Relaxed structures: ZrAsS

One point defect at a time was put into ZrAsS: S vacancy; Zr vacancy; N interstitial. The perfect cell has 30 atoms. Its lattice was held, and the atoms relaxed.

ZrAsS (C2/m), relaxed in r2SCAN:
{"group": "C2/m", "cell": {"a": 6.276, "b": 12.481, "c": 3.644, "beta": 125.5}, "sites": [["As", "4i", 0.2371, 0, 0.2375], ["S", "4h", 0, 0.2124, 0.5], ["Zr", "4g", 0, 0.3612, 0]]}

ZrAsS (C2/m), relaxed in PBEsol:
{"group": "C2/m", "cell": {"a": 6.213, "b": 12.298, "c": 3.574, "beta": 125.11}, "sites": [["As", "4i", 0.2375, 0, 0.2379], ["S", "4h", 0, 0.2088, 0.5], ["Zr", "4g", 0, 0.3608, 0]]}

A neutral S vacancy in ZrAsS (C2/m), 30-atom cell, relaxed in r2SCAN:
{"group": "C2", "cell": {"a": 12.067, "b": 12.481, "c": 8.901, "beta": 119.92}, "sites": [["As", "4c", 0.0015, 0.2973, 0.2582], ["As", "4c", 0.0953, 0.8006, 0.1413], ["As", "4c", 0.1042, 0.8024, 0.6549], ["As", "4c", 0.1912, 0.2952, 0.5462], ["As", "4c", 0.2046, 0.3021, 0.0616], ["S", "2b", 0, 0.5131, 0.5], ["S", "4c", 0.0952, 0.0143, 0.8867], ["S", "4c", 0.096, 0.5889, 0.8961], ["S", "4c", 0.1986, 0.0865, 0.2985], ["S", "4c", 0.2091, 0.5142, 0.3072], ["Zr", "2a", 0, 0.1637, 0], ["Zr", "2a", 0, 0.4373, 0], ["Zr", "4c", 0.1025, 0.6619, 0.4029], ["Zr", "4c", 0.1062, 0.9301, 0.3948], ["Zr", "4c", 0.1994, 0.4387, 0.8037], ["Zr", "4c", 0.2103, 0.165, 0.8187]]}

A neutral S vacancy in ZrAsS (C2/m), 30-atom cell, relaxed in PBEsol:
{"group": "C2", "cell": {"a": 11.865, "b": 12.298, "c": 8.77, "beta": 119.22}, "sites": [["As", "4c", 0.0019, 0.2976, 0.2582], ["As", "4c", 0.0953, 0.8009, 0.1422], ["As", "4c", 0.1039, 0.802, 0.6551], ["As", "4c", 0.1919, 0.2963, 0.5455], ["As", "4c", 0.2048, 0.3016, 0.0607], ["S", "2b", 0, 0.5101, 0.5], ["S", "4c", 0.0959, 0.0103, 0.8902], ["S", "4c", 0.0973, 0.5922, 0.8972], ["S", "4c", 0.1984, 0.0903, 0.2997], ["S", "4c", 0.2063, 0.5102, 0.3052], ["Zr", "2a", 0, 0.1627, 0], ["Zr", "2a", 0, 0.4391, 0], ["Zr", "4c", 0.1018, 0.6615, 0.4021], ["Zr", "4c", 0.1046, 0.9336, 0.3965], ["Zr", "4c", 0.2, 0.4398, 0.8035], ["Zr", "4c", 0.208, 0.1622, 0.8143]]}

A neutral Zr vacancy in ZrAsS (C2/m), 30-atom cell, relaxed in r2SCAN:
{"group": "C2", "cell": {"a": 12.067, "b": 12.481, "c": 8.901, "beta": 119.92}, "sites": [["As", "4c", 0.0002, 0.903, 0.7497], ["As", "4c", 0.0972, 0.3994, 0.6436], ["As", "4c", 0.1045, 0.4009, 0.1547], ["As", "4c", 0.1936, 0.8982, 0.0436], ["As", "4c", 0.201, 0.9025, 0.5537], ["S", "2a", 0, 0.1109, 0], ["S", "2a", 0, 0.6879, 0], ["S", "4c", 0.0989, 0.6117, 0.3984], ["S", "4c", 0.1084, 0.1982, 0.3964], ["S", "4c", 0.197, 0.1071, 0.8052], ["S", "4c", 0.1995, 0.6885, 0.7981], ["Zr", "2b", 0, 0.7628, 0.5], ["Zr", "4c", 0.0982, 0.2584, 0.8992], ["Zr", "4c", 0.1021, 0.5412, 0.8998], ["Zr", "4c", 0.1975, 0.0412, 0.3052], ["Zr", "4c", 0.2099, 0.7493, 0.298]]}

A neutral Zr vacancy in ZrAsS (C2/m), 30-atom cell, relaxed in PBEsol:
{"group": "C2", "cell": {"a": 11.865, "b": 12.298, "c": 8.77, "beta": 119.22}, "sites": [["As", "4c", 0.003, 0.9048, 0.7488], ["As", "4c", 0.0971, 0.3993, 0.6432], ["As", "4c", 0.1044, 0.3994, 0.1555], ["As", "4c", 0.1936, 0.898, 0.043], ["As", "4c", 0.1996, 0.9041, 0.5566], ["S", "2a", 0, 0.1068, 0], ["S", "2a", 0, 0.6918, 0], ["S", "4c", 0.0991, 0.6081, 0.3985], ["S", "4c", 0.1088, 0.2012, 0.3958], ["S", "4c", 0.1978, 0.1031, 0.8026], ["S", "4c", 0.1994, 0.6914, 0.7993], ["Zr", "2b", 0, 0.7612, 0.5], ["Zr", "4c", 0.0987, 0.2572, 0.8985], ["Zr", "4c", 0.1017, 0.5408, 0.9003], ["Zr", "4c", 0.1982, 0.0415, 0.3035], ["Zr", "4c", 0.2072, 0.7517, 0.2987]]}

A neutral N interstitial in ZrAsS (C2/m), 30-atom cell, relaxed in r2SCAN:
31
Lattice="-5.466 -2.5547 -6.2404 -5.466 -2.5547 6.2404 -7.288 5.1094 0" pbc="T T T"
Zr -10.922 0.028 -4.507
Zr -7.273 0.037 -4.52
S -7.293 -2.543 -3.601
S -10.913 2.559 -3.606
S -9.094 0.012 -2.652
S -5.458 0.014 -2.66
S -12.741 -0.015 -2.634
Zr -12.745 2.512 -1.789
Zr -9.102 -2.544 -1.734
Zr -9.102 2.564 -1.737
As -10.938 -3.848 0.014
N -5.455 -1.525 0.014
As -14.583 -1.155 0.014
As -10.837 -1.17 0.014
As -7.339 -1.062 0.014
As -3.573 -1.064 0.014
As -14.623 1.241 0.014
As -10.852 1.235 0.014
As -7.27 1.315 0.014
As -3.636 1.312 0.014
As -7.353 3.952 0.014
Zr -9.102 -2.544 1.762
Zr -12.745 2.512 1.816
Zr -9.102 2.564 1.764
S -12.741 -0.015 2.662
S -9.094 0.012 2.68
S -5.458 0.014 2.688
S -7.293 -2.543 3.628
S -10.913 2.559 3.634
Zr -10.922 0.028 4.535
Zr -7.273 0.037 4.547

A neutral N interstitial in ZrAsS (C2/m), 30-atom cell, relaxed in PBEsol:
31
Lattice="-5.3607 -2.5414 -6.149 -5.3607 -2.5414 6.149 -7.1475 5.0827 0" pbc="T T T"
Zr -10.714 0.026 -4.435
Zr -7.134 0.034 -4.447
S -7.151 -2.526 -3.591
S -10.698 2.548 -3.597
S -12.496 -0.017 -2.556
S -8.922 0.013 -2.573
S -5.354 0.019 -2.583
Zr -12.497 2.5 -1.772
Zr -8.928 -2.532 -1.716
Zr -8.924 2.552 -1.717
As -10.718 -3.827 0.014
N -5.353 -1.496 0.014
As -14.293 -1.155 0.014
As -10.638 -1.169 0.014
As -7.229 -1.068 0.014
As -3.478 -1.07 0.014
As -14.331 1.236 0.014
As -10.658 1.23 0.014
As -7.141 1.306 0.014
As -3.565 1.304 0.014
As -7.2 3.926 0.014
Zr -8.928 -2.532 1.743
Zr -8.924 2.552 1.744
Zr -12.497 2.5 1.799
S -12.496 -0.017 2.584
S -8.922 0.013 2.6
S -5.354 0.019 2.611
S -7.151 -2.526 3.618
S -10.698 2.548 3.624
Zr -10.714 0.026 4.462
Zr -7.134 0.034 4.474
